Relaxed structures from a DFT study of interstitial H in amorphous In-Ga oxide (In:Ga = 1:2)

They can include metastable forms and reference structures, such as a clean host or a free molecule. Learned potentials proposed many of the starting structures, and made any amorphous part.

A periodic cell (Ga48HIn24O108, charge -1), relaxed in r2SCAN:
181
Lattice="13.0972 0 0 0 13.0972 0 0 0 13.0972" pbc="T T T"
O 0.818 6.057 0.126
Ga 10.282 11.194 0.336
O 3.124 9.092 0.358
O 8.389 10.878 0.469
Ga 13.028 1.856 0.562
O 0.688 10.555 0.723
O 11.201 12.778 0.652
In 4.502 0.139 0.836
Ga 2.698 3.264 0.846
O 3.649 5.904 0.855
Ga 8.436 6.091 0.991
O 5.775 11.557 1.001
O 6.716 5.737 1.192
O 12.692 8.158 1.209
O 6.292 1.44 1.336
Ga 11.113 4.217 1.366
O 3.167 1.6 1.499
O 11.527 2.45 1.533
O 0.658 0.535 1.555
O 9.042 7.813 1.627
O 9.356 4.648 1.767
In 10.043 1.011 1.908
Ga 0.08 6.501 1.87
Ga 7.108 10.88 2.042
In 1.752 9.173 2.112
In 12.799 11.841 2.112
In 10.96 8.692 2.282
O 10.911 10.8 2.279
O 12.592 4.803 2.387
O 6.795 9.092 2.415
O 3.25 12.225 2.388
O 2.545 4.073 2.531
Ga 3.082 5.883 2.564
Ga 2.111 0.547 2.704
O 1.668 7.079 2.651
Ga 6.752 2.066 2.95
O 3.538 9.445 3.222
O 8.544 1.586 3.27
O 11.596 6.999 3.29
Ga 8.197 8.22 3.322
O 8.242 11.858 3.282
O 6.74 3.824 3.419
Ga 8.425 4.613 3.432
O 0.553 10.24 3.451
O 11.008 0.06 3.563
O 4.519 6.366 3.606
In 5.196 8.35 3.724
Ga 3.92 11.171 3.708
O 8.371 6.379 3.806
O 5.737 11.164 3.833
Ga 10.049 11.451 3.868
O 9.599 9.345 3.986
O 0.561 12.804 3.959
O 5.888 0.969 4.182
O 0.345 2.611 4.159
Ga 2.291 3.189 4.223
Ga 12.975 4.391 4.158
O 2.699 1.341 4.26
Ga 6.855 12.428 4.456
Ga 12.442 1.055 4.648
O 9.577 3.889 4.599
In 5.393 4.876 4.829
O 7.021 8.093 4.845
Ga 9.199 2.098 4.924
O 4.052 3.333 4.913
O 1.578 4.856 4.852
Ga 1.03 11.256 4.914
Ga 4.317 1.515 5.124
Ga 11.191 6.775 5.051
O 2.883 11.535 5.226
O 10.983 2.035 5.414
O 11.902 5.086 5.479
Ga 7.966 6.608 5.733
O 10.644 11.371 5.676
O 11.944 8.315 5.768
O 4.899 9.132 5.773
O 7.114 5.005 5.961
O 2.071 7.922 6.019
O 9.687 7.135 6.076
In 10.053 9.329 6.172
O 7.296 12.594 6.182
O 8.011 2.041 6.295
Ga 10.86 3.731 6.277
O 12.885 0.419 6.422
O 4.455 5.986 6.382
O 4.596 0.317 6.516
In 2.406 5.852 6.496
Ga 0.436 8.669 6.541
Ga 6.604 9.077 6.469
O 8.103 10.133 6.504
O 0.583 10.495 6.51
Ga 3.571 8.633 6.868
Ga 3.332 12.14 6.943
Ga 6.464 1.018 6.967
O 5.716 2.724 7.009
Ga 11.406 12.485 6.989
O 2.373 2.236 7.053
Ga 7.533 3.65 7.299
O 9.406 4.301 7.273
O 7.182 7.512 7.319
Ga 1.11 1.081 7.639
Ga 7.518 11.477 7.721
O 10.395 0.726 7.779
O 11.947 3.203 7.797
O 3.643 10.409 7.778
O 1.92 12.557 8.012
In 3.978 2.823 8.183
O 1.455 5.041 8.152
O 0.319 7.971 8.245
In 5.532 6.271 8.262
O 10.09 9.149 8.285
O 6.326 10.118 8.329
O 11.548 5.774 8.428
O 3.648 7.614 8.38
H 2.837 10.325 8.37
O 6.641 0.006 8.537
O 11.924 11.65 8.547
Ga 12.864 4.551 8.685
O 7.213 5.002 8.713
Ga 9.751 5.303 8.729
Ga 11.54 1.712 8.879
O 4.204 4.775 8.908
In 0.698 10.854 8.942
O 7.817 2.591 8.952
In 8.179 8.372 9.095
O 8.782 11.755 9.078
In 8.739 0.801 9.182
In 11.553 7.756 9.155
O 0.239 1.455 9.267
In 1.979 8.309 9.619
Ga 5.02 10.581 9.581
Ga 2.59 5.025 9.715
O 9.575 6.905 9.677
O 4.133 12.273 9.665
O 4.87 1.904 9.789
O 6.481 7.439 9.786
In 10.489 10.713 9.782
Ga 7.661 3.951 10.183
Ga 5.686 0.241 10.267
O 10.395 1.481 10.306
O 2.469 3.272 10.263
O 9.505 4.431 10.394
O 12.035 9.473 10.371
O 13.021 4.056 10.505
O 1.854 6.391 10.631
O 4.24 9.314 10.713
O 8.71 9.589 10.804
Ga 0.864 2.314 10.935
O 1.319 11.449 10.921
Ga 2.781 12.537 10.929
O 7.524 0.494 10.997
O 6.019 11.346 11.03
Ga 5.466 7.918 11.147
O 11.854 6.765 11.196
Ga 3.846 2.282 11.295
O 2.337 1.12 11.43
Ga 10.166 5.844 11.434
In 8.01 11.545 11.381
O 4.488 6.461 11.558
O 10.13 11.969 11.582
O 1.333 8.717 11.681
O 6.862 3.74 11.813
Ga 12.94 5.284 11.899
Ga 10.713 0.731 11.985
O 12.485 1.418 11.967
O 5.108 0.918 12.057
In 12.405 8.623 12.262
O 8.85 6.652 12.386
Ga 1.887 10.404 12.438
O 6.378 8.729 12.54
O 3.366 11.695 12.538
In 7.181 1.809 12.601
In 2.627 7.083 12.562
O 4.035 3.504 12.684
O 11.275 4.878 12.771
In 8.504 8.736 12.761
In 4.902 10.227 12.752
In 5.377 5.118 12.916
O 1.086 3.149 13.003
O 9.238 1.376 13.089
O 10.613 9.401 13.086

A periodic cell (Ga48HIn24O108, charge -1), relaxed in HSE06:
181
Lattice="13.0972 0 0 0 13.0972 0 0 0 13.0972" pbc="T T T"
O 9.243 1.37 0
O 0.819 6.046 0.109
O 3.13 9.077 0.339
Ga 10.277 11.2 0.337
O 8.389 10.886 0.471
Ga 13.026 1.839 0.567
O 0.716 10.536 0.731
O 11.198 12.771 0.662
In 4.516 0.137 0.834
Ga 2.702 3.249 0.848
O 3.645 5.909 0.838
Ga 8.435 6.108 0.998
O 5.769 11.547 1.007
O 6.725 5.708 1.161
O 12.648 8.132 1.181
O 6.301 1.441 1.329
Ga 11.109 4.22 1.367
O 3.171 1.585 1.491
O 11.526 2.455 1.527
O 0.653 0.522 1.569
O 9.034 7.829 1.631
O 9.363 4.673 1.777
In 10.056 1.014 1.91
Ga 0.085 6.506 1.852
In 1.793 9.173 2.102
Ga 7.103 10.882 2.054
In 12.824 11.816 2.104
In 10.951 8.694 2.277
O 10.939 10.801 2.298
O 12.574 4.825 2.394
O 6.792 9.1 2.438
O 3.263 12.232 2.389
O 2.555 4.077 2.525
Ga 3.091 5.889 2.545
O 1.675 7.087 2.62
Ga 2.118 0.543 2.699
Ga 6.76 2.069 2.941
O 3.571 9.443 3.207
O 8.554 1.603 3.257
O 11.603 7.029 3.3
Ga 8.199 8.23 3.332
O 8.244 11.857 3.29
O 6.736 3.822 3.417
Ga 8.414 4.619 3.43
O 0.601 10.24 3.428
O 10.981 0.079 3.583
O 4.52 6.366 3.601
In 5.206 8.341 3.739
Ga 3.932 11.17 3.697
O 8.328 6.383 3.792
O 5.742 11.183 3.832
Ga 10.058 11.458 3.872
O 9.599 9.353 3.985
O 0.54 12.794 3.966
O 5.898 0.975 4.175
O 2.702 1.352 4.246
O 0.341 2.615 4.155
Ga 2.293 3.195 4.212
Ga 12.97 4.391 4.159
Ga 6.861 12.436 4.46
O 9.56 3.899 4.601
Ga 12.436 1.059 4.656
In 5.382 4.876 4.828
Ga 9.199 2.108 4.915
O 4.054 3.33 4.904
O 1.572 4.848 4.857
O 7.023 8.103 4.855
Ga 1.041 11.248 4.9
Ga 4.323 1.515 5.111
Ga 11.195 6.791 5.051
O 2.889 11.537 5.207
O 10.979 2.057 5.415
O 11.889 5.091 5.468
Ga 7.954 6.611 5.73
O 10.645 11.365 5.684
O 11.932 8.319 5.793
O 4.901 9.105 5.78
O 7.096 5.011 5.953
O 9.673 7.149 6.043
O 2.059 7.911 6.05
In 10.042 9.329 6.172
O 7.291 12.592 6.188
O 8.008 2.046 6.281
Ga 10.845 3.746 6.277
O 12.876 0.436 6.434
O 4.435 5.969 6.385
O 4.596 0.316 6.498
In 2.396 5.846 6.495
Ga 6.604 9.074 6.483
O 8.099 10.132 6.518
O 0.588 10.491 6.486
Ga 0.426 8.673 6.561
Ga 3.564 8.636 6.876
Ga 3.334 12.142 6.92
Ga 6.472 1.016 6.969
O 5.718 2.712 7.011
Ga 11.42 12.469 6.997
O 2.388 2.23 7.088
Ga 7.526 3.652 7.29
O 9.392 4.328 7.269
O 7.177 7.508 7.325
Ga 1.117 1.078 7.648
Ga 7.52 11.48 7.729
O 10.407 0.7 7.796
O 11.914 3.217 7.814
O 3.653 10.42 7.753
O 1.923 12.551 7.993
O 1.442 5.039 8.145
In 3.999 2.823 8.187
O 0.292 7.953 8.249
In 5.512 6.272 8.265
O 10.074 9.14 8.286
O 6.324 10.132 8.332
O 11.545 5.773 8.449
O 3.655 7.632 8.389
H 2.872 10.344 8.359
O 6.649 0.012 8.541
O 11.939 11.616 8.546
Ga 12.858 4.549 8.692
O 7.158 4.973 8.71
Ga 9.762 5.289 8.739
Ga 11.539 1.71 8.877
O 7.841 2.587 8.936
O 4.181 4.774 8.892
In 0.728 10.861 8.942
In 8.18 8.357 9.101
O 8.787 11.761 9.083
In 8.746 0.8 9.192
In 11.536 7.755 9.158
O 0.238 1.47 9.263
In 1.952 8.316 9.601
Ga 5.042 10.59 9.599
Ga 2.574 5.018 9.705
O 9.567 6.895 9.671
O 4.14 12.267 9.684
O 4.864 1.903 9.795
O 6.475 7.445 9.776
In 10.486 10.708 9.775
Ga 7.644 3.936 10.17
Ga 5.69 0.244 10.274
O 10.399 1.477 10.306
O 2.465 3.283 10.293
O 9.48 4.439 10.398
O 11.989 9.447 10.387
O 13.031 4.064 10.511
O 1.886 6.412 10.609
O 4.273 9.327 10.727
O 8.702 9.593 10.801
Ga 0.868 2.313 10.943
O 1.335 11.447 10.925
O 7.528 0.498 11.002
O 6.037 11.361 11.038
Ga 2.796 12.531 10.951
O 11.837 6.755 11.2
Ga 5.48 7.921 11.151
Ga 3.845 2.281 11.3
O 2.342 1.117 11.418
Ga 10.149 5.845 11.437
In 8.021 11.549 11.376
O 4.51 6.469 11.572
O 10.13 11.97 11.582
O 1.317 8.709 11.681
O 6.858 3.714 11.8
Ga 12.912 5.282 11.903
Ga 10.709 0.731 11.986
O 12.482 1.413 11.973
O 5.106 0.913 12.059
In 12.39 8.609 12.255
O 8.864 6.675 12.4
Ga 1.891 10.385 12.428
In 2.627 7.076 12.54
O 6.391 8.741 12.539
O 3.372 11.68 12.546
In 7.191 1.806 12.603
O 4.041 3.495 12.694
O 11.26 4.869 12.769
In 8.511 8.752 12.76
In 4.91 10.225 12.752
In 5.37 5.112 12.912
O 1.091 3.122 13.019
O 10.61 9.415 13.091

A periodic cell (Ga48HIn24O108, charge -1), relaxed in r2SCAN:
181
Lattice="13.0972 0 0 0 13.0972 0 0 0 13.0972" pbc="T T T"
O 10.558 9.414 0.082
O 0.733 6.148 0.316
O 3.077 9.039 0.343
Ga 10.231 11.229 0.343
Ga 13.069 1.981 0.509
O 8.336 10.898 0.461
O 0.699 10.632 0.62
O 11.216 12.793 0.631
In 4.466 0.287 0.827
Ga 2.638 3.585 0.924
Ga 8.407 6.085 0.93
O 5.733 11.645 0.891
O 3.532 5.42 1.111
O 6.673 5.755 1.098
O 6.253 1.555 1.266
O 12.711 8.295 1.288
Ga 11.104 4.253 1.359
O 0.703 0.668 1.532
O 11.565 2.491 1.529
O 3.2 1.872 1.562
O 8.988 7.799 1.628
O 9.32 4.649 1.718
In 10.065 1.06 1.872
Ga 0.007 6.619 2.026
Ga 6.987 10.901 2.025
In 12.851 11.909 2.018
In 1.721 9.207 2.08
In 10.895 8.775 2.298
O 10.939 10.883 2.308
O 6.724 9.094 2.438
O 3.269 12.419 2.394
O 12.421 4.931 2.468
Ga 2.131 0.797 2.702
O 1.938 4.145 2.692
O 1.689 7.123 2.714
Ga 6.767 2.113 2.893
Ga 2.918 5.716 2.886
O 3.556 9.492 3.119
O 8.559 1.694 3.192
O 8.255 11.864 3.228
Ga 8.135 8.221 3.323
O 6.734 3.847 3.443
Ga 8.425 4.633 3.396
O 11.714 7.228 3.396
O 0.605 10.322 3.407
O 10.875 0.167 3.616
Ga 3.914 11.214 3.634
O 5.742 11.286 3.643
O 8.322 6.386 3.787
In 5.126 8.314 3.754
Ga 10.041 11.516 3.86
O 0.417 12.839 3.901
Ga 0.248 4.376 3.98
O 4.349 6.294 3.952
O 9.547 9.344 3.976
O 5.975 0.932 4.09
Ga 6.919 12.403 4.424
O 2.577 1.112 4.465
O 0.39 2.6 4.463
O 4.064 3.068 4.633
O 9.571 3.947 4.587
Ga 12.37 1.072 4.659
Ga 1.054 11.378 4.847
Ga 4.347 1.274 4.907
Ga 9.224 2.141 4.873
O 6.941 8.037 4.871
In 5.352 4.62 4.967
Ga 2.208 2.945 5.121
O 1.749 4.835 5.114
Ga 11.307 6.754 5.108
O 2.905 11.476 5.211
O 12.07 5.082 5.34
O 10.976 2.086 5.425
O 4.934 9.457 5.619
Ga 7.976 6.605 5.715
O 10.618 11.356 5.663
O 9.713 7.118 6.01
O 7.054 5.06 6.063
O 2.054 8.059 6.094
O 11.956 8.238 6.059
O 8.054 2.041 6.248
Ga 10.975 3.816 6.161
In 10.002 9.306 6.171
O 7.311 12.588 6.153
O 12.835 0.406 6.409
O 0.546 10.629 6.447
O 4.621 0.267 6.451
Ga 6.544 9.058 6.49
O 8.062 10.117 6.481
In 2.609 6.036 6.613
Ga 0.461 8.803 6.577
Ga 3.588 8.947 6.74
O 4.266 4.827 6.779
Ga 6.467 1.011 6.921
O 2.271 2.424 6.974
O 5.824 2.723 7.016
Ga 3.396 12.062 6.973
Ga 11.335 12.493 6.973
O 9.524 4.342 7.231
Ga 7.657 3.624 7.293
O 4.272 7.365 7.318
O 7.26 7.532 7.346
Ga 1.059 1.153 7.545
O 10.36 0.757 7.748
Ga 7.471 11.451 7.698
O 12.017 3.294 7.769
O 3.421 10.385 7.894
O 1.933 12.672 7.901
In 4.086 3.112 8.118
O 6.215 10.122 8.249
O 1.519 5.341 8.325
In 5.68 6.134 8.257
O 10.073 9.169 8.29
O 11.69 5.933 8.363
O 6.646 0.011 8.495
O 0.445 8.781 8.49
O 11.867 11.629 8.512
In 0.734 11.022 8.621
Ga 12.941 4.63 8.694
O 7.384 5.002 8.723
Ga 9.872 5.36 8.68
Ga 11.487 1.802 8.809
H 3.155 7.512 8.87
O 7.918 2.592 8.951
In 8.175 8.315 9.142
O 8.741 11.725 9.059
In 8.73 0.753 9.177
O 0.173 1.392 9.174
In 11.582 7.87 9.182
O 4.37 4.884 9.408
Ga 4.826 10.546 9.44
O 4.096 12.311 9.553
O 4.804 1.898 9.678
O 9.645 6.916 9.668
O 6.439 7.39 9.843
In 10.447 10.73 9.798
Ga 2.622 4.975 9.886
In 1.945 8.038 9.915
O 2.404 3.157 10.042
Ga 5.641 0.239 10.182
Ga 7.821 3.949 10.188
O 10.404 1.467 10.274
O 9.659 4.438 10.341
O 12.977 4 10.467
O 11.855 9.455 10.54
O 1.5 11.16 10.556
O 4.186 9.282 10.683
Ga 0.796 2.265 10.787
O 8.663 9.577 10.813
Ga 2.743 12.502 10.811
O 5.936 11.34 10.906
O 7.478 0.466 10.971
O 1.739 6.054 11.051
Ga 3.764 2.244 11.188
O 11.965 6.729 11.182
Ga 5.428 7.914 11.199
O 2.237 1.062 11.352
Ga 10.301 5.814 11.445
In 7.918 11.509 11.378
O 10.067 11.985 11.589
O 1.246 8.648 11.711
O 6.953 3.733 11.788
O 12.506 1.429 11.948
O 4.435 6.573 11.89
Ga 10.723 0.737 11.958
O 5.03 0.917 11.99
Ga 0.046 5.194 11.966
In 12.322 8.54 12.337
Ga 1.872 10.329 12.345
O 8.95 6.651 12.364
O 3.252 11.665 12.439
In 7.198 1.79 12.547
O 3.906 3.52 12.516
O 6.363 8.811 12.524
In 4.878 10.313 12.641
O 11.362 4.852 12.759
In 8.484 8.735 12.775
In 5.364 4.962 12.884
In 2.617 6.954 12.897
O 1.05 3.351 12.957
O 9.255 1.398 13.053

A periodic cell (Ga48HIn24O108, charge -1), relaxed in HSE06:
181
Lattice="13.0972 0 0 0 13.0972 0 0 0 13.0972" pbc="T T T"
O 10.554 9.431 0.095
O 0.745 6.141 0.309
O 3.055 9 0.324
Ga 10.229 11.24 0.344
Ga 13.076 1.971 0.526
O 8.338 10.911 0.455
O 0.717 10.626 0.622
O 11.216 12.79 0.647
In 4.516 0.3 0.828
Ga 2.648 3.59 0.923
Ga 8.414 6.099 0.939
O 5.732 11.633 0.898
O 3.529 5.424 1.091
O 6.69 5.72 1.066
O 6.284 1.555 1.252
O 12.688 8.283 1.27
Ga 11.114 4.262 1.373
O 3.233 1.877 1.539
O 11.566 2.498 1.525
O 0.704 0.666 1.571
O 8.983 7.814 1.626
O 9.336 4.673 1.733
In 10.077 1.07 1.874
Ga 0.011 6.623 2.017
Ga 6.986 10.896 2.034
In 12.877 11.89 2.022
In 1.746 9.195 2.064
In 10.893 8.785 2.298
O 10.962 10.891 2.333
O 3.305 12.438 2.375
O 12.439 4.936 2.476
O 6.727 9.095 2.453
Ga 2.177 0.817 2.666
O 1.971 4.15 2.704
O 1.689 7.126 2.704
Ga 6.774 2.111 2.888
Ga 2.929 5.73 2.861
O 3.581 9.489 3.095
O 8.565 1.711 3.176
O 8.247 11.855 3.238
Ga 8.141 8.225 3.327
O 6.728 3.843 3.435
Ga 8.416 4.633 3.399
O 11.707 7.232 3.379
O 0.658 10.321 3.384
O 10.821 0.202 3.645
Ga 3.914 11.212 3.609
O 5.738 11.279 3.654
O 8.293 6.385 3.775
In 5.136 8.315 3.759
O 4.363 6.295 3.924
Ga 10.046 11.537 3.863
O 0.345 12.801 3.935
Ga 0.247 4.379 4
O 9.551 9.342 3.97
O 5.967 0.925 4.068
O 2.577 1.116 4.433
Ga 6.911 12.403 4.424
O 0.391 2.601 4.466
O 9.565 3.944 4.583
Ga 12.367 1.077 4.679
O 4.068 3.061 4.654
Ga 1.057 11.363 4.842
Ga 4.345 1.268 4.902
Ga 9.234 2.136 4.862
O 6.949 8.046 4.874
In 5.345 4.624 4.954
Ga 2.209 2.942 5.123
O 1.732 4.82 5.143
Ga 11.3 6.767 5.09
O 2.908 11.485 5.183
O 12.051 5.093 5.336
O 10.977 2.104 5.439
O 4.923 9.4 5.636
Ga 7.965 6.607 5.71
O 10.615 11.355 5.668
O 7.051 5.055 6.036
O 9.702 7.135 5.977
O 11.947 8.249 6.038
O 2.043 8.031 6.14
O 8.05 2.043 6.226
Ga 10.956 3.832 6.161
In 9.992 9.31 6.164
O 7.3 12.584 6.153
O 4.622 0.258 6.435
O 12.824 0.426 6.436
O 0.573 10.609 6.447
Ga 6.551 9.059 6.492
O 8.063 10.12 6.49
In 2.601 6.011 6.638
Ga 0.448 8.789 6.587
O 4.266 4.823 6.762
Ga 3.584 8.917 6.771
Ga 6.476 1.009 6.922
Ga 3.397 12.05 6.944
O 2.287 2.409 6.975
O 5.832 2.712 7.025
Ga 11.335 12.488 6.977
O 9.509 4.377 7.224
Ga 7.65 3.627 7.275
O 4.235 7.339 7.38
O 7.249 7.531 7.351
Ga 1.073 1.146 7.555
Ga 7.474 11.456 7.703
O 10.363 0.742 7.761
O 11.978 3.316 7.796
O 3.442 10.389 7.878
O 1.938 12.658 7.881
In 4.106 3.114 8.108
O 6.22 10.133 8.248
O 1.505 5.333 8.339
In 5.667 6.141 8.282
O 10.055 9.171 8.284
O 11.692 5.945 8.391
O 6.657 0.019 8.499
O 0.398 8.78 8.494
O 11.872 11.61 8.506
In 0.737 11.025 8.611
Ga 12.929 4.628 8.716
O 7.332 4.973 8.711
Ga 9.889 5.355 8.686
Ga 11.489 1.796 8.803
O 7.954 2.593 8.931
H 3.138 7.586 8.896
In 8.17 8.312 9.144
O 8.745 11.736 9.063
In 8.739 0.757 9.188
O 0.178 1.415 9.172
In 11.543 7.878 9.187
O 4.338 4.877 9.385
Ga 4.838 10.554 9.439
O 4.103 12.306 9.569
O 4.788 1.898 9.677
O 9.629 6.914 9.654
In 10.441 10.735 9.788
Ga 2.604 4.96 9.892
O 6.447 7.388 9.852
In 1.867 8.012 9.904
O 2.389 3.155 10.079
Ga 5.642 0.245 10.184
Ga 7.814 3.94 10.168
O 10.417 1.459 10.274
O 9.642 4.454 10.343
O 12.982 4.009 10.488
O 11.804 9.439 10.549
O 1.496 11.157 10.537
O 4.234 9.3 10.695
Ga 0.797 2.26 10.804
O 8.652 9.584 10.81
Ga 2.745 12.487 10.816
O 5.96 11.359 10.905
O 7.485 0.475 10.975
O 1.735 6.066 11.041
Ga 3.759 2.236 11.194
O 11.946 6.734 11.194
Ga 5.439 7.918 11.209
O 2.24 1.046 11.346
In 7.933 11.519 11.371
Ga 10.29 5.813 11.458
O 10.075 11.988 11.589
O 1.209 8.657 11.69
O 6.958 3.715 11.768
O 4.45 6.568 11.886
Ga 10.73 0.737 11.961
O 5.029 0.911 11.988
O 12.513 1.423 11.964
Ga 0.023 5.219 11.965
In 12.302 8.548 12.337
Ga 1.872 10.307 12.335
O 8.961 6.672 12.377
O 3.251 11.625 12.424
In 7.231 1.799 12.543
O 3.922 3.519 12.515
O 6.371 8.817 12.533
In 4.903 10.331 12.612
O 11.357 4.861 12.77
In 8.488 8.749 12.773
In 5.369 4.957 12.869
In 2.625 6.94 12.878
O 1.063 3.326 12.985
O 9.271 1.396 13.057

A periodic cell (Ga48HIn24O108, charge -1), relaxed in r2SCAN:
181
Lattice="13.0972 0 0 0 13.0972 0 0 0 13.0972" pbc="T T T"
O 10.682 9.453 0.043
In 5.533 4.545 0.149
O 8.477 10.995 0.212
Ga 10.348 11.265 0.171
O 0.847 5.855 0.279
O 0.463 10.608 0.362
Ga 12.938 1.706 0.511
In 4.398 12.753 0.467
O 11.211 12.813 0.633
Ga 2.69 2.974 0.757
O 2.951 8.788 0.886
O 6.218 2.622 1.108
O 6.741 5.974 1.06
Ga 8.544 6.183 1.059
O 6.306 12.513 1.134
O 3.85 5.661 1.202
In 5.487 7.747 1.218
O 3.331 1.3 1.269
Ga 11.018 4.137 1.333
O 12.794 8.124 1.29
O 0.695 0.422 1.483
O 11.459 2.375 1.453
O 9.114 7.885 1.662
Ga 7.318 11.133 1.707
O 9.288 4.656 1.793
In 9.928 0.962 1.863
Ga 13.07 6.395 1.935
In 12.813 11.73 2.003
O 7.022 9.431 2.228
O 3.204 11.859 2.233
In 11.012 8.756 2.324
O 10.905 10.863 2.29
Ga 2.251 0.352 2.441
O 12.408 4.733 2.438
O 2.392 3.693 2.456
In 1.711 8.768 2.574
Ga 6.656 2.234 2.813
Ga 2.973 5.45 2.809
O 1.576 6.7 2.835
O 8.447 1.763 3.129
O 8.267 11.934 3.197
Ga 8.159 8.439 3.312
O 11.655 7.068 3.36
O 0.484 10.157 3.412
Ga 8.351 4.709 3.505
O 6.674 3.915 3.562
O 10.737 0.195 3.65
O 8.265 6.498 3.734
O 3.313 9.264 3.781
Ga 3.852 11.006 3.772
O 5.853 0.921 3.888
In 4.939 7.92 3.936
Ga 10.019 11.489 3.877
O 0.245 12.657 3.913
O 9.655 9.412 4.017
O 2.58 1.043 4.092
O 0.248 2.488 4.135
Ga 2.159 2.899 4.209
Ga 12.891 4.269 4.154
O 5.584 11.074 4.211
O 4.029 5.941 4.257
Ga 6.8 12.384 4.297
Ga 12.295 0.995 4.609
O 9.572 3.973 4.59
O 3.979 3.017 4.712
Ga 4.256 1.214 4.848
Ga 9.17 2.147 4.805
O 1.536 4.64 4.77
O 7.004 8.254 4.805
Ga 0.966 11.261 4.852
Ga 11.191 6.753 5.093
In 5.347 4.474 5.18
O 2.778 11.621 5.19
O 10.925 2.097 5.411
O 11.926 5.076 5.5
Ga 7.904 6.743 5.686
O 10.665 11.396 5.669
O 7.12 5.125 6.011
O 9.654 7.182 6.014
O 11.967 8.184 6.001
O 4.865 8.478 6.003
O 7.373 12.72 5.988
O 8.028 2.185 6.226
O 2.038 7.757 6.165
In 10.072 9.354 6.191
Ga 10.811 3.762 6.269
In 2.404 5.675 6.333
O 4.61 0.297 6.396
O 12.826 0.487 6.394
O 0.576 10.417 6.426
Ga 6.553 9.138 6.461
O 8.138 10.154 6.481
Ga 0.478 8.591 6.623
Ga 6.484 1.127 6.781
O 5.753 2.859 6.905
O 4.301 5.188 6.914
Ga 3.357 12.098 6.938
Ga 11.314 12.592 6.944
O 2.327 2.443 7.023
Ga 3.442 8.68 7.047
Ga 7.607 3.782 7.326
O 9.451 4.457 7.301
O 7.191 7.579 7.356
Ga 7.522 11.587 7.545
Ga 1.092 1.233 7.557
O 10.348 0.827 7.754
O 11.906 3.318 7.832
O 3.416 10.385 7.781
O 1.865 12.681 7.819
O 6.137 10.334 7.944
In 4.035 3.099 8.101
O 1.507 5.164 8.22
O 10.17 9.134 8.292
O 6.688 0.145 8.355
O 11.718 5.953 8.449
O 11.864 11.671 8.436
In 5.469 6.287 8.473
O 0.556 8.633 8.514
In 0.7 11.01 8.476
O 3.612 7.635 8.563
Ga 12.926 4.595 8.714
O 7.222 5.127 8.785
Ga 9.925 5.386 8.762
Ga 11.49 1.799 8.866
O 7.858 2.712 8.915
O 8.76 11.787 8.967
In 8.683 0.861 9.113
In 8.239 8.304 9.078
O 0.178 1.463 9.203
Ga 4.867 10.68 9.228
In 11.678 7.878 9.291
O 4.048 12.367 9.41
O 4.34 4.792 9.487
O 4.821 1.908 9.639
O 9.685 6.955 9.742
In 10.476 10.757 9.715
Ga 2.568 4.953 9.836
O 6.381 7.681 9.834
In 2.174 8.325 9.921
Ga 5.659 0.234 10.067
O 2.361 3.148 10.202
Ga 7.723 4.026 10.199
O 1.68 10.821 10.228
O 10.316 1.59 10.264
O 9.591 4.497 10.395
O 13.007 4.082 10.526
O 11.964 9.551 10.505
O 4.206 9.432 10.621
O 6.014 11.423 10.563
O 8.71 9.594 10.74
Ga 2.667 12.287 10.678
O 7.495 0.511 10.896
Ga 0.815 2.216 10.914
O 1.919 6.3 10.857
Ga 3.764 2.146 11.143
In 7.927 11.537 11.208
O 2.268 0.871 11.257
O 11.964 6.844 11.287
Ga 5.567 8.194 11.32
H 4.054 10.124 11.322
Ga 10.251 5.896 11.475
O 10.146 12.022 11.462
O 6.918 3.688 11.786
O 5.057 0.841 11.931
Ga 10.62 0.765 11.896
O 12.423 1.325 11.889
Ga 12.989 5.331 11.907
O 1.539 8.64 11.86
O 4.655 6.951 12.271
O 3.334 11.384 12.293
O 8.936 6.693 12.429
In 12.56 8.861 12.369
O 3.877 3.462 12.521
In 7.085 1.677 12.575
O 6.528 8.845 12.721
In 8.639 8.789 12.738
O 11.3 4.904 12.799
O 1.085 2.901 12.924
In 2.648 6.839 12.869
Ga 2.137 10.114 12.911
O 9.156 1.305 13.044
